Relaxed structures from a DFT study of an adlayer of atomic Br on Si-terminated Mo5Si3(110)

They can include metastable forms and reference structures, such as a clean host or a free molecule. Learned potentials proposed many of the starting structures, and made any amorphous part.

A slab (Br7Mo30Si24), relaxed in rev-vdW-DF2 with the first 21 atoms held:
61
Lattice="10.0396 0 0 -0.743 10.012 0 0 0 22.5" pbc="T T F"
Si 9.141 0.834 6
Si 7.344 2.503 6
Si 5.547 4.172 6
Si 3.75 5.84 6
Si 1.953 7.509 6
Si 0.156 9.178 6
Mo 6.842 0.161 7.01
Mo 1.4 1.508 7.01
Mo 3.248 3.498 7.01
Mo 7.846 4.845 7.01
Mo -0.346 6.835 7.01
Mo 4.251 8.183 7.01
Si 4.121 0.834 7.129
Si 0.527 4.172 7.129
Si 6.973 7.509 7.129
Mo 8.93 2.409 8.058
Mo 5.758 2.597 8.058
Mo 5.335 5.746 8.058
Mo 2.164 5.935 8.058
Mo 1.741 9.083 8.058
Mo 8.61 9.272 8.058
Mo 5.006 0.009 9.404
Si 0.737 0.836 9.397
Si 7.483 0.84 9.391
Mo 3.224 1.668 9.376
Mo 1.424 3.338 9.376
Si 3.911 4.17 9.397
Si 7.205 4.167 9.391
Mo -0.358 4.997 9.403
Si 0.304 7.503 9.38
Si 3.602 7.515 9.38
Mo 7.853 6.686 9.464
Mo 6.092 8.332 9.464
Mo 8.958 2.392 10.788
Mo 5.73 2.615 10.788
Mo 5.382 5.807 10.794
Mo 2.202 5.892 10.767
Mo 1.703 9.127 10.767
Mo 8.563 9.211 10.794
Si 4.066 0.876 11.664
Si 0.582 4.131 11.663
Mo 6.83 0.176 11.786
Mo 1.399 1.521 11.837
Mo 3.25 3.485 11.837
Mo 7.859 4.83 11.786
Mo -0.318 6.82 11.766
Mo 4.223 8.197 11.765
Si 6.972 7.509 12.02
Si 1.953 7.509 12.682
Si 9.122 0.795 12.762
Si 5.566 4.211 12.762
Si 7.344 2.503 12.855
Si 3.762 5.858 12.882
Si 0.144 9.16 12.881
Br 9.369 5.314 13.913
Br 4.572 9.708 13.91
Br 2.324 2.504 14.084
Br 6.97 7.511 14.392
Br 7.344 2.502 15.156
Br 3.547 5.893 15.166
Br 0.356 9.126 15.166

A slab (Br8Mo30Si24), relaxed in rev-vdW-DF2 with the first 21 atoms held:
62
Lattice="10.0396 0 0 -0.743 10.012 0 0 0 22.5" pbc="T T F"
Si 9.141 0.834 6
Si 7.344 2.503 6
Si 5.547 4.172 6
Si 3.75 5.84 6
Si 1.953 7.509 6
Si 0.156 9.178 6
Mo 6.842 0.161 7.01
Mo 1.4 1.508 7.01
Mo 3.248 3.498 7.01
Mo 7.846 4.845 7.01
Mo -0.346 6.835 7.01
Mo 4.251 8.183 7.01
Si 4.121 0.834 7.129
Si 0.527 4.172 7.129
Si 6.973 7.509 7.129
Mo 8.93 2.409 8.058
Mo 5.758 2.597 8.058
Mo 5.335 5.746 8.058
Mo 2.164 5.935 8.058
Mo 1.741 9.083 8.058
Mo 8.61 9.272 8.058
Si 0.767 0.83 9.383
Si 7.475 0.839 9.383
Mo 1.412 3.35 9.405
Si 7.194 4.145 9.393
Si 3.877 4.179 9.383
Mo 9.667 5.007 9.365
Mo 7.871 6.674 9.365
Si 0.304 7.537 9.392
Si 3.623 7.502 9.384
Mo 6.087 8.332 9.405
Mo 5.001 0.017 9.467
Mo 3.241 1.652 9.467
Mo 8.886 2.453 10.753
Mo 5.382 5.708 10.754
Mo 2.116 5.975 10.753
Mo 1.814 9.162 10.85
Mo 8.652 9.229 10.753
Mo 5.685 2.518 10.851
Si 0.477 4.22 11.656
Si 7.021 7.463 11.655
Mo 6.877 0.146 11.778
Mo 1.364 1.521 11.777
Mo 3.231 3.532 11.778
Mo 7.855 4.857 11.809
Mo -0.355 6.826 11.809
Mo 4.269 8.148 11.779
Si 4.12 0.835 12.052
Si 9.141 0.834 12.666
Si 3.749 5.84 12.666
Si 7.371 2.498 12.863
Si 5.538 4.198 12.863
Si 1.962 7.484 12.864
Si 0.128 9.183 12.863
Br 1.719 3.064 13.913
Br 5.771 8.626 13.919
Br 8.769 5.841 14.047
Br 4.115 0.838 14.423
Br 7.891 2.331 15.109
Br 5.328 4.715 15.108
Br 2.164 6.974 15.111
Br -0.403 9.353 15.107

A slab (Br8Mo30Si24), relaxed in rev-vdW-DF2 with the first 21 atoms held:
62
Lattice="10.0396 0 0 -0.743 10.012 0 0 0 22.5" pbc="T T F"
Si 9.141 0.834 6
Si 7.344 2.503 6
Si 5.547 4.172 6
Si 3.75 5.84 6
Si 1.953 7.509 6
Si 0.156 9.178 6
Mo 6.842 0.161 7.01
Mo 1.4 1.508 7.01
Mo 3.248 3.498 7.01
Mo 7.846 4.845 7.01
Mo -0.346 6.835 7.01
Mo 4.251 8.183 7.01
Si 4.121 0.834 7.129
Si 0.527 4.172 7.129
Si 6.973 7.509 7.129
Mo 8.93 2.409 8.058
Mo 5.758 2.597 8.058
Mo 5.335 5.746 8.058
Mo 2.164 5.935 8.058
Mo 1.741 9.083 8.058
Mo 8.61 9.272 8.058
Mo 5.011 0.009 9.399
Si 0.768 0.838 9.39
Si 7.466 0.857 9.395
Mo 3.237 1.666 9.397
Mo 1.425 3.352 9.398
Si 7.192 4.149 9.402
Si 3.904 4.179 9.397
Mo 9.667 4.99 9.398
Mo 7.854 6.675 9.398
Si 0.281 7.508 9.387
Si 3.631 7.494 9.392
Mo 6.085 8.339 9.399
Mo 8.598 9.263 10.75
Mo 8.94 2.429 10.781
Mo 5.736 2.579 10.847
Mo 5.357 5.756 10.814
Mo 2.153 5.917 10.761
Mo 1.748 9.094 10.75
Si 4.103 0.818 11.675
Si 0.528 4.176 11.678
Si 6.976 7.526 11.678
Mo 6.844 0.166 11.816
Mo 1.35 1.469 11.836
Mo 3.229 3.479 11.798
Mo 7.869 4.876 11.79
Mo -0.296 6.886 11.833
Mo 4.228 8.151 11.83
Si 9.114 0.733 12.838
Si 3.642 5.802 12.829
Si 1.965 7.561 12.839
Si 7.449 2.535 12.853
Si 5.554 4.202 12.882
Si 0.177 9.182 12.861
Br 2.306 2.478 14.034
Br 8.785 5.894 14.028
Br 5.131 9.198 14.038
Br 2.513 5.827 14.932
Br 1.76 9.094 14.867
Br 8.467 9.364 14.873
Br 8.279 2.567 15.027
Br 5.536 4.416 15.16

A slab (Br8Mo30Si24), relaxed in rev-vdW-DF2 with the first 21 atoms held:
62
Lattice="10.0396 0 0 -0.743 10.012 0 0 0 22.5" pbc="T T F"
Si 9.141 0.834 6
Si 7.344 2.503 6
Si 5.547 4.172 6
Si 3.75 5.84 6
Si 1.953 7.509 6
Si 0.156 9.178 6
Mo 6.842 0.161 7.01
Mo 1.4 1.508 7.01
Mo 3.248 3.498 7.01
Mo 7.846 4.845 7.01
Mo -0.346 6.835 7.01
Mo 4.251 8.183 7.01
Si 4.121 0.834 7.129
Si 0.527 4.172 7.129
Si 6.973 7.509 7.129
Mo 8.93 2.409 8.058
Mo 5.758 2.597 8.058
Mo 5.335 5.746 8.058
Mo 2.164 5.935 8.058
Mo 1.741 9.083 8.058
Mo 8.61 9.272 8.058
Mo 5.002 0.003 9.401
Si 0.775 0.83 9.379
Si 7.453 0.841 9.384
Mo 3.222 1.669 9.396
Mo 1.415 3.358 9.404
Si 3.896 4.186 9.395
Si 7.226 4.167 9.448
Mo -0.368 5.003 9.408
Si 0.289 7.515 9.386
Si 3.622 7.488 9.384
Mo 6.065 8.333 9.359
Mo 7.841 6.681 9.453
Mo 8.575 9.291 10.745
Mo 8.948 2.371 10.754
Mo 5.732 2.584 10.774
Mo 5.346 5.767 10.824
Mo 2.188 5.899 10.768
Mo 1.774 9.098 10.76
Si 4.103 0.853 11.675
Si 0.481 4.22 11.698
Si 6.891 7.596 11.679
Mo 6.836 0.138 11.831
Mo 1.381 1.506 11.815
Mo 3.209 3.486 11.799
Mo -0.276 6.895 11.778
Mo 4.244 8.178 11.805
Mo 7.881 4.736 11.938
Si 0.218 9.203 12.729
Si 7.342 2.407 12.789
Si 5.506 4.055 12.839
Si 1.967 7.529 12.792
Si 9.154 0.742 12.875
Si 3.75 5.811 12.879
Br 8.057 6.721 13.798
Br 2.22 2.533 14.042
Br 5.07 9.208 14.047
Br 8.796 3.645 14.379
Br 1.479 8.668 14.936
Br 5.578 2.946 14.957
Br 9.081 0.24 15.149
Br 3.709 5.892 15.179

A slab (Br9Mo30Si24), relaxed in rev-vdW-DF2 with the first 21 atoms held:
63
Lattice="10.0396 0 0 -0.743 10.012 0 0 0 22.5" pbc="T T F"
Si 9.141 0.834 6
Si 7.344 2.503 6
Si 5.547 4.172 6
Si 3.75 5.84 6
Si 1.953 7.509 6
Si 0.156 9.178 6
Mo 6.842 0.161 7.01
Mo 1.4 1.508 7.01
Mo 3.248 3.498 7.01
Mo 7.846 4.845 7.01
Mo -0.346 6.835 7.01
Mo 4.251 8.183 7.01
Si 4.121 0.834 7.129
Si 0.527 4.172 7.129
Si 6.973 7.509 7.129
Mo 8.93 2.409 8.058
Mo 5.758 2.597 8.058
Mo 5.335 5.746 8.058
Mo 2.164 5.935 8.058
Mo 1.741 9.083 8.058
Mo 8.61 9.272 8.058
Mo 6.076 8.342 9.341
Mo 5.008 0.01 9.402
Si 0.769 0.819 9.383
Si 7.467 0.838 9.374
Mo 3.22 1.671 9.39
Mo 1.41 3.351 9.393
Si 3.888 4.178 9.383
Si 7.236 4.169 9.448
Mo -0.365 5 9.405
Si 0.283 7.493 9.448
Si 3.623 7.509 9.374
Mo 7.859 6.686 9.518
Mo 8.947 2.351 10.753
Mo 5.728 2.584 10.754
Mo 5.351 5.758 10.77
Mo 2.223 5.921 10.753
Mo 1.753 9.115 10.754
Mo 8.599 9.255 10.77
Si 4.081 0.872 11.674
Si 0.473 4.222 11.661
Si 6.847 7.625 11.676
Mo 6.842 0.152 11.795
Mo 1.375 1.54 11.803
Mo 3.215 3.521 11.802
Mo 4.26 8.183 11.795
Mo 7.838 4.685 11.966
Mo -0.187 6.856 11.967
Si 7.305 2.382 12.816
Si 5.491 4.04 12.816
Si 2.071 7.557 12.816
Si 0.284 9.244 12.817
Si 9.156 0.735 12.865
Si 3.85 5.832 12.865
Br 7.783 6.757 13.72
Br 2.162 2.654 14.017
Br 5.124 9.226 14.009
Br 8.685 3.663 14.386
Br 0.895 6.086 14.387
Br 5.554 2.687 14.871
Br 1.636 9.282 14.872
Br 9.047 0.253 15.143
Br 4.323 5.977 15.143

A slab (Br9Mo30Si24), relaxed in rev-vdW-DF2 with the first 21 atoms held:
63
Lattice="10.0396 0 0 -0.743 10.012 0 0 0 22.5" pbc="T T F"
Si 9.141 0.834 6
Si 7.344 2.503 6
Si 5.547 4.172 6
Si 3.75 5.84 6
Si 1.953 7.509 6
Si 0.156 9.178 6
Mo 6.842 0.161 7.01
Mo 1.4 1.508 7.01
Mo 3.248 3.498 7.01
Mo 7.846 4.845 7.01
Mo -0.346 6.835 7.01
Mo 4.251 8.183 7.01
Si 4.121 0.834 7.129
Si 0.527 4.172 7.129
Si 6.973 7.509 7.129
Mo 8.93 2.409 8.058
Mo 5.758 2.597 8.058
Mo 5.335 5.746 8.058
Mo 2.164 5.935 8.058
Mo 1.741 9.083 8.058
Mo 8.61 9.272 8.058
Mo 5.003 0.016 9.418
Si 0.773 0.812 9.39
Si 7.49 0.837 9.39
Mo 3.225 1.667 9.389
Mo 1.409 3.353 9.419
Si 7.219 4.149 9.39
Si 3.897 4.175 9.39
Mo -0.369 5.004 9.389
Mo 7.854 6.691 9.419
Si 0.302 7.512 9.39
Si 3.624 7.487 9.39
Mo 6.076 8.341 9.388
Mo 8.943 2.412 10.791
Mo 5.756 2.583 10.79
Mo 5.348 5.751 10.791
Mo 2.162 5.92 10.791
Mo 1.755 9.087 10.79
Mo 8.606 9.259 10.791
Si 4.032 0.917 11.694
Si 0.438 4.255 11.696
Si 6.881 7.594 11.696
Mo 6.853 0.205 11.793
Mo 1.357 1.494 11.793
Mo 3.26 3.543 11.792
Mo 7.802 4.832 11.791
Mo -0.335 6.88 11.791
Mo 4.207 8.17 11.794
Si 9.132 0.64 12.905
Si 7.539 2.527 12.905
Si 5.538 3.977 12.904
Si 3.944 5.864 12.905
Si 1.943 7.314 12.905
Si 0.35 9.201 12.904
Br 1.88 2.917 13.902
Br 8.305 6.274 13.896
Br 4.728 9.595 13.903
Br 5.188 2.926 14.97
Br 8.568 2.973 14.965
Br 1.576 6.256 14.966
Br 4.956 6.296 14.975
Br 1.374 9.629 14.969
Br 8.035 9.613 14.975

A slab (Br9Mo30Si24), relaxed in rev-vdW-DF2 with the first 21 atoms held:
63
Lattice="10.0396 0 0 -0.743 10.012 0 0 0 22.5" pbc="T T F"
Si 9.141 0.834 6
Si 7.344 2.503 6
Si 5.547 4.172 6
Si 3.75 5.84 6
Si 1.953 7.509 6
Si 0.156 9.178 6
Mo 6.842 0.161 7.01
Mo 1.4 1.508 7.01
Mo 3.248 3.498 7.01
Mo 7.846 4.845 7.01
Mo -0.346 6.835 7.01
Mo 4.251 8.183 7.01
Si 4.121 0.834 7.129
Si 0.527 4.172 7.129
Si 6.973 7.509 7.129
Mo 8.93 2.409 8.058
Mo 5.758 2.597 8.058
Mo 5.335 5.746 8.058
Mo 2.164 5.935 8.058
Mo 1.741 9.083 8.058
Mo 8.61 9.272 8.058
Mo 5.01 0.007 9.421
Si 0.791 0.832 9.402
Si 7.49 0.838 9.387
Mo 3.229 1.654 9.424
Mo 1.419 3.363 9.377
Si 3.868 4.179 9.373
Si 7.221 4.161 9.367
Mo -0.359 5.009 9.361
Mo 7.865 6.679 9.411
Si 0.266 7.528 9.445
Si 3.607 7.507 9.387
Mo 6.085 8.33 9.404
Mo 5.75 2.569 10.728
Mo 5.341 5.739 10.72
Mo 8.644 9.275 10.749
Mo 8.95 2.442 10.773
Mo 2.122 5.97 10.795
Mo 1.748 9.089 10.836
Si 0.512 4.21 11.619
Si 4.122 0.878 11.73
Si 6.99 7.468 11.683
Mo 6.887 0.134 11.788
Mo 1.433 1.55 11.822
Mo 3.34 3.602 11.808
Mo 7.765 4.771 11.794
Mo 4.294 8.199 11.796
Mo -0.455 6.785 11.907
Si 9.206 0.876 12.841
Si 7.268 2.418 12.767
Si 3.862 5.914 12.784
Si 5.554 4.164 12.856
Si 1.952 7.424 12.876
Si 0.966 9.666 13.357
Br 2.069 3.007 13.945
Br 8.933 5.194 14.031
Br 5.323 9.115 14.022
Br 9.168 8.321 14.165
Br 6.047 2.496 14.869
Br 5.257 5.768 14.864
Br 9.248 1.434 15.118
Br 1.945 6.544 15.052
Br 2.795 0.012 15.318

A slab (Br9Mo30Si24), relaxed in rev-vdW-DF2 with the first 21 atoms held:
63
Lattice="10.0396 0 0 -0.743 10.012 0 0 0 22.5" pbc="T T F"
Si 9.141 0.834 6
Si 7.344 2.503 6
Si 5.547 4.172 6
Si 3.75 5.84 6
Si 1.953 7.509 6
Si 0.156 9.178 6
Mo 6.842 0.161 7.01
Mo 1.4 1.508 7.01
Mo 3.248 3.498 7.01
Mo 7.846 4.845 7.01
Mo -0.346 6.835 7.01
Mo 4.251 8.183 7.01
Si 4.121 0.834 7.129
Si 0.527 4.172 7.129
Si 6.973 7.509 7.129
Mo 8.93 2.409 8.058
Mo 5.758 2.597 8.058
Mo 5.335 5.746 8.058
Mo 2.164 5.935 8.058
Mo 1.741 9.083 8.058
Mo 8.61 9.272 8.058
Mo 5.01 0.013 9.403
Si 0.766 0.823 9.388
Si 7.476 0.843 9.386
Mo 3.227 1.671 9.396
Mo 1.412 3.352 9.404
Si 3.899 4.172 9.386
Si 7.221 4.15 9.387
Mo -0.369 5 9.399
Si 0.287 7.49 9.448
Si 3.625 7.503 9.381
Mo 6.077 8.349 9.356
Mo 7.855 6.697 9.473
Mo 8.947 2.39 10.766
Mo 5.757 2.581 10.769
Mo 5.334 5.77 10.778
Mo 2.21 5.914 10.775
Mo 1.76 9.103 10.758
Mo 8.597 9.256 10.78
Si 4.092 0.876 11.678
Si 0.45 4.222 11.684
Si 6.87 7.624 11.688
Mo 6.872 0.228 11.824
Mo 1.377 1.512 11.806
Mo 3.221 3.515 11.792
Mo 7.775 4.778 11.772
Mo 4.285 8.217 11.797
Mo -0.216 6.822 11.953
Si 5.505 3.995 12.837
Si 2.09 7.564 12.831
Si 0.275 9.217 12.818
Si 9.168 0.717 12.886
Si 7.511 2.54 12.913
Si 3.872 5.839 12.872
Br 7.801 6.575 13.748
Br 2.14 2.653 14.001
Br 5.112 9.305 14.008
Br 0.888 6.056 14.357
Br 8.744 3.283 14.813
Br 5.428 2.886 14.933
Br 1.718 9.234 14.85
Br 4.283 6.099 15.144
Br 8.37 9.908 15.083

A slab (Br10Mo30Si24), relaxed in rev-vdW-DF2 with the first 21 atoms held:
64
Lattice="10.0396 0 0 -0.743 10.012 0 0 0 22.5" pbc="T T F"
Si 9.141 0.834 6
Si 7.344 2.503 6
Si 5.547 4.172 6
Si 3.75 5.84 6
Si 1.953 7.509 6
Si 0.156 9.178 6
Mo 6.842 0.161 7.01
Mo 1.4 1.508 7.01
Mo 3.248 3.498 7.01
Mo 7.846 4.845 7.01
Mo -0.346 6.835 7.01
Mo 4.251 8.183 7.01
Si 4.121 0.834 7.129
Si 0.527 4.172 7.129
Si 6.973 7.509 7.129
Mo 8.93 2.409 8.058
Mo 5.758 2.597 8.058
Mo 5.335 5.746 8.058
Mo 2.164 5.935 8.058
Mo 1.741 9.083 8.058
Mo 8.61 9.272 8.058
Si 0.774 0.828 9.346
Mo 1.425 3.331 9.322
Mo 5.025 0.008 9.41
Si 7.465 0.85 9.392
Mo 3.248 1.661 9.414
Si 3.909 4.145 9.395
Si 7.206 4.152 9.409
Mo 7.858 6.676 9.407
Si 0.263 7.511 9.429
Si 3.632 7.501 9.387
Mo 6.087 8.327 9.402
Mo -0.358 4.994 9.462
Mo 2.139 5.929 10.73
Mo 1.769 9.087 10.733
Mo 8.597 9.335 10.745
Mo 8.91 2.419 10.791
Mo 5.329 5.725 10.771
Mo 5.767 2.59 10.864
Si 0.632 4.061 11.617
Si 4.113 0.811 11.701
Mo 1.37 1.477 11.731
Si 7.01 7.533 11.679
Mo 6.855 0.141 11.836
Mo 3.23 3.483 11.809
Mo 7.735 4.869 11.768
Mo 4.288 8.152 11.805
Mo -0.344 7.047 11.955
Si 9.131 0.795 12.831
Si 3.705 5.781 12.842
Si 2.016 7.552 12.763
Si 0.295 9.283 12.829
Si 7.402 2.533 12.929
Si 5.09 3.302 13.411
Br -0.285 4.985 13.575
Br 1.943 2.572 13.94
Br 6.254 5.312 14.047
Br 5.215 9.101 14.046
Br 8.383 7.499 14.343
Br 1.812 8.875 14.858
Br 9.645 0.443 15.079
Br 3.098 5.705 15.116
Br 7.933 2.932 15.22
Br 4.745 2.237 15.398

A slab (Br10Mo30Si24), relaxed in rev-vdW-DF2 with the first 21 atoms held:
64
Lattice="10.0396 0 0 -0.743 10.012 0 0 0 22.5" pbc="T T F"
Si 9.141 0.834 6
Si 7.344 2.503 6
Si 5.547 4.172 6
Si 3.75 5.84 6
Si 1.953 7.509 6
Si 0.156 9.178 6
Mo 6.842 0.161 7.01
Mo 1.4 1.508 7.01
Mo 3.248 3.498 7.01
Mo 7.846 4.845 7.01
Mo -0.346 6.835 7.01
Mo 4.251 8.183 7.01
Si 4.121 0.834 7.129
Si 0.527 4.172 7.129
Si 6.973 7.509 7.129
Mo 8.93 2.409 8.058
Mo 5.758 2.597 8.058
Mo 5.335 5.746 8.058
Mo 2.164 5.935 8.058
Mo 1.741 9.083 8.058
Mo 8.61 9.272 8.058
Mo -0.368 5.003 9.334
Mo 5.003 0.016 9.387
Si 0.772 0.825 9.428
Si 7.476 0.856 9.378
Mo 3.225 1.667 9.388
Si 3.884 4.175 9.428
Si 7.22 4.174 9.366
Si 0.277 7.509 9.366
Si 3.605 7.499 9.378
Mo 6.079 8.339 9.445
Mo 1.412 3.35 9.462
Mo 7.851 6.693 9.464
Mo 5.81 2.61 10.749
Mo 1.733 9.031 10.749
Mo 8.957 2.399 10.797
Mo 5.358 5.831 10.775
Mo 2.176 5.909 10.797
Mo 8.527 9.244 10.775
Si 4.071 0.882 11.628
Si 0.446 4.247 11.634
Mo 6.798 0.216 11.786
Mo 7.857 4.833 11.767
Mo -0.332 6.826 11.768
Mo 4.194 8.223 11.786
Mo 1.429 1.376 11.877
Mo 3.382 3.48 11.877
Si 6.941 7.54 11.94
Si 5.641 4.223 12.754
Si 0.112 9.081 12.754
Si 9.088 0.732 12.854
Si 7.414 2.517 12.879
Si 3.847 5.902 12.853
Si 1.945 7.438 12.879
Br 1.4 3.36 13.669
Br 9.138 5.498 13.894
Br 4.734 9.587 13.924
Br 2.248 0.372 14.281
Br 4.443 2.736 14.28
Br 6.971 7.513 14.252
Br 9.224 0.175 15.108
Br 4.414 5.807 15.107
Br 7.593 2.923 15.187
Br 1.553 7.229 15.188

A slab (Br10Mo30Si24), relaxed in rev-vdW-DF2 with the first 21 atoms held:
64
Lattice="10.0396 0 0 -0.743 10.012 0 0 0 22.5" pbc="T T F"
Si 9.141 0.834 6
Si 7.344 2.503 6
Si 5.547 4.172 6
Si 3.75 5.84 6
Si 1.953 7.509 6
Si 0.156 9.178 6
Mo 6.842 0.161 7.01
Mo 1.4 1.508 7.01
Mo 3.248 3.498 7.01
Mo 7.846 4.845 7.01
Mo -0.346 6.835 7.01
Mo 4.251 8.183 7.01
Si 4.121 0.834 7.129
Si 0.527 4.172 7.129
Si 6.973 7.509 7.129
Mo 8.93 2.409 8.058
Mo 5.758 2.597 8.058
Mo 5.335 5.746 8.058
Mo 2.164 5.935 8.058
Mo 1.741 9.083 8.058
Mo 8.61 9.272 8.058
Si 7.219 4.178 9.346
Mo -0.366 5.02 9.329
Si 0.786 0.836 9.382
Si 7.486 0.831 9.383
Si 3.862 4.16 9.419
Mo 7.863 6.687 9.406
Si 0.268 7.543 9.445
Si 3.598 7.513 9.388
Mo 6.08 8.33 9.389
Mo 4.266 9.996 9.379
Mo 3.224 1.635 9.455
Mo 1.417 3.374 9.451
Mo 5.812 2.573 10.71
Mo 5.325 5.75 10.718
Mo 8.642 9.279 10.742
Mo 8.936 2.452 10.77
Mo 2.113 5.994 10.78
Mo 1.745 9.082 10.895
Si 0.429 4.305 11.633
Si 4.239 0.78 11.689
Mo 7.808 4.816 11.748
Si 6.967 7.487 11.666
Mo 6.909 0.135 11.8
Mo 1.311 1.416 11.78
Mo 4.294 8.181 11.804
Mo 3.42 3.589 11.889
Mo -0.457 6.807 11.907
Si 7.306 2.454 12.783
Si 5.623 4.25 12.785
Si 3.833 5.894 12.819
Si 9.172 0.837 12.881
Si 1.931 7.423 12.897
Si 0.895 9.651 13.501
Br 1.402 3.37 13.633
Br 3.935 1.746 13.861
Br 8.755 5.293 14.049
Br 5.29 9.14 14.036
Br 9.073 8.282 14.113
Br 5.205 5.797 14.88
Br 6.67 2.772 15.031
Br 1.882 6.441 15.046
Br 9.376 1.24 15.203
Br 1.674 9.722 15.696

A slab (Br11Mo30Si24), relaxed in rev-vdW-DF2 with the first 21 atoms held:
65
Lattice="10.0396 0 0 -0.743 10.012 0 0 0 22.5" pbc="T T F"
Si 9.141 0.834 6
Si 7.344 2.503 6
Si 5.547 4.172 6
Si 3.75 5.84 6
Si 1.953 7.509 6
Si 0.156 9.178 6
Mo 6.842 0.161 7.01
Mo 1.4 1.508 7.01
Mo 3.248 3.498 7.01
Mo 7.846 4.845 7.01
Mo -0.346 6.835 7.01
Mo 4.251 8.183 7.01
Si 4.121 0.834 7.129
Si 0.527 4.172 7.129
Si 6.973 7.509 7.129
Mo 8.93 2.409 8.058
Mo 5.758 2.597 8.058
Mo 5.335 5.746 8.058
Mo 2.164 5.935 8.058
Mo 1.741 9.083 8.058
Mo 8.61 9.272 8.058
Mo 9.663 5.003 9.33
Mo 7.876 6.678 9.33
Si 0.788 0.847 9.363
Si 7.454 0.821 9.363
Mo 3.243 1.672 9.435
Si 7.223 4.178 9.362
Si 0.277 7.503 9.362
Mo 4.256 10.009 9.435
Mo 1.423 3.351 9.486
Si 3.866 4.164 9.451
Si 3.634 7.516 9.451
Mo 6.077 8.329 9.486
Mo 8.898 2.397 10.705
Mo 5.313 5.761 10.745
Mo 2.186 5.92 10.745
Mo 8.641 9.284 10.706
Mo 5.841 2.599 10.76
Mo 1.658 9.082 10.76
Si 0.377 4.357 11.616
Si 7.122 7.323 11.616
Mo 6.781 0.267 11.708
Si 4.121 0.834 11.738
Mo 1.461 1.401 11.708
Mo 7.85 4.737 11.814
Mo -0.351 6.944 11.814
Mo 3.481 3.473 12.074
Mo 4.018 8.208 12.076
Si 9.141 0.835 12.66
Si 3.749 5.84 12.763
Si 5.678 4.311 12.914
Si 1.821 7.37 12.915
Si 8.136 2.801 13.485
Br 1.27 3.476 13.537
Br 6.229 8.203 13.537
Si -0.635 8.881 13.483
Br 8.769 5.841 13.946
Br 1.721 0.384 14.189
Br 6.523 1.284 14.189
Br 3.813 2.665 14.654
Br 3.688 9.015 14.656
Br 5.674 5.29 15.083
Br 1.824 6.391 15.085
Br 8.855 3.073 15.693
Br 8.682 8.611 15.689

A slab (Br11Mo30Si24), relaxed in rev-vdW-DF2 with the first 21 atoms held:
65
Lattice="10.0396 0 0 -0.743 10.012 0 0 0 22.5" pbc="T T F"
Si 9.141 0.834 6
Si 7.344 2.503 6
Si 5.547 4.172 6
Si 3.75 5.84 6
Si 1.953 7.509 6
Si 0.156 9.178 6
Mo 6.842 0.161 7.01
Mo 1.4 1.508 7.01
Mo 3.248 3.498 7.01
Mo 7.846 4.845 7.01
Mo -0.346 6.835 7.01
Mo 4.251 8.183 7.01
Si 4.121 0.834 7.129
Si 0.527 4.172 7.129
Si 6.973 7.509 7.129
Mo 8.93 2.409 8.058
Mo 5.758 2.597 8.058
Mo 5.335 5.746 8.058
Mo 2.164 5.935 8.058
Mo 1.741 9.083 8.058
Mo 8.61 9.272 8.058
Mo 9.663 5.002 9.329
Mo 7.875 6.678 9.33
Si 0.788 0.849 9.363
Si 7.454 0.823 9.362
Mo 3.244 1.672 9.435
Si 7.223 4.177 9.362
Si 0.277 7.501 9.362
Mo 4.256 10.009 9.435
Mo 1.423 3.352 9.487
Si 3.866 4.165 9.451
Si 3.634 7.517 9.451
Mo 6.077 8.329 9.486
Mo 8.897 2.397 10.708
Mo 5.314 5.761 10.746
Mo 2.187 5.922 10.746
Mo 8.642 9.283 10.702
Mo 5.841 2.598 10.759
Mo 1.657 9.082 10.76
Si 0.377 4.359 11.615
Si 7.123 7.324 11.616
Mo 6.781 0.267 11.706
Si 4.12 0.834 11.738
Mo 1.46 1.401 11.709
Mo 7.849 4.736 11.814
Mo -0.353 6.943 11.815
Mo 3.481 3.473 12.076
Mo 4.017 8.208 12.076
Si 9.141 0.828 12.66
Si 3.75 5.84 12.765
Si 5.677 4.31 12.914
Si 1.82 7.37 12.914
Si 8.133 2.796 13.48
Br 1.27 3.476 13.534
Br 6.23 8.206 13.537
Si -0.64 8.877 13.489
Br 8.768 5.837 13.946
Br 1.719 0.381 14.191
Br 6.518 1.286 14.189
Br 3.811 2.668 14.66
Br 3.687 9.012 14.656
Br 5.67 5.294 15.084
Br 1.823 6.386 15.082
Br 8.859 3.065 15.686
Br 8.683 8.603 15.697

A slab (Br11Mo30Si24), relaxed in rev-vdW-DF2 with the first 21 atoms held:
65
Lattice="10.0396 0 0 -0.743 10.012 0 0 0 22.5" pbc="T T F"
Si 9.141 0.834 6
Si 7.344 2.503 6
Si 5.547 4.172 6
Si 3.75 5.84 6
Si 1.953 7.509 6
Si 0.156 9.178 6
Mo 6.842 0.161 7.01
Mo 1.4 1.508 7.01
Mo 3.248 3.498 7.01
Mo 7.846 4.845 7.01
Mo -0.346 6.835 7.01
Mo 4.251 8.183 7.01
Si 4.121 0.834 7.129
Si 0.527 4.172 7.129
Si 6.973 7.509 7.129
Mo 8.93 2.409 8.058
Mo 5.758 2.597 8.058
Mo 5.335 5.746 8.058
Mo 2.164 5.935 8.058
Mo 1.741 9.083 8.058
Mo 8.61 9.272 8.058
Si 3.623 7.512 9.344
Mo 6.075 8.336 9.339
Mo 5.015 0.024 9.413
Si 0.754 0.843 9.38
Si 7.441 0.87 9.408
Mo 3.228 1.665 9.402
Mo 1.417 3.345 9.4
Si 7.201 4.143 9.412
Si 3.894 4.168 9.38
Mo -0.366 4.987 9.447
Mo 7.852 6.68 9.436
Si 0.271 7.505 9.413
Mo 2.203 5.932 10.717
Mo 1.739 9.107 10.728
Mo 8.588 9.274 10.729
Mo 8.904 2.415 10.796
Mo 5.343 5.729 10.783
Mo 5.739 2.601 10.879
Si 6.906 7.564 11.638
Si 4.106 0.795 11.694
Si 0.578 4.153 11.723
Mo 4.216 8.118 11.739
Mo 6.811 0.109 11.818
Mo 1.37 1.525 11.783
Mo 3.247 3.49 11.796
Mo 7.808 4.797 11.777
Mo -0.185 6.907 11.884
Si 3.672 5.81 12.805
Si 2.019 7.638 12.814
Si 0.192 9.251 12.777
Si 9.059 0.792 12.851
Si 5.543 4.245 12.933
Si 6.421 1.934 13.418
Br 7.902 6.777 13.666
Br 0.44 5.14 13.914
Br 2.316 2.461 14.01
Br 5.249 8.76 13.957
Br 8.263 3.246 14.088
Br 1.447 9.152 14.848
Br 3.081 6.272 15.033
Br 9.029 0.17 15.096
Br 5.79 4.849 15.177
Br 5.408 1.549 15.408
Br 9.27 6.307 16.45
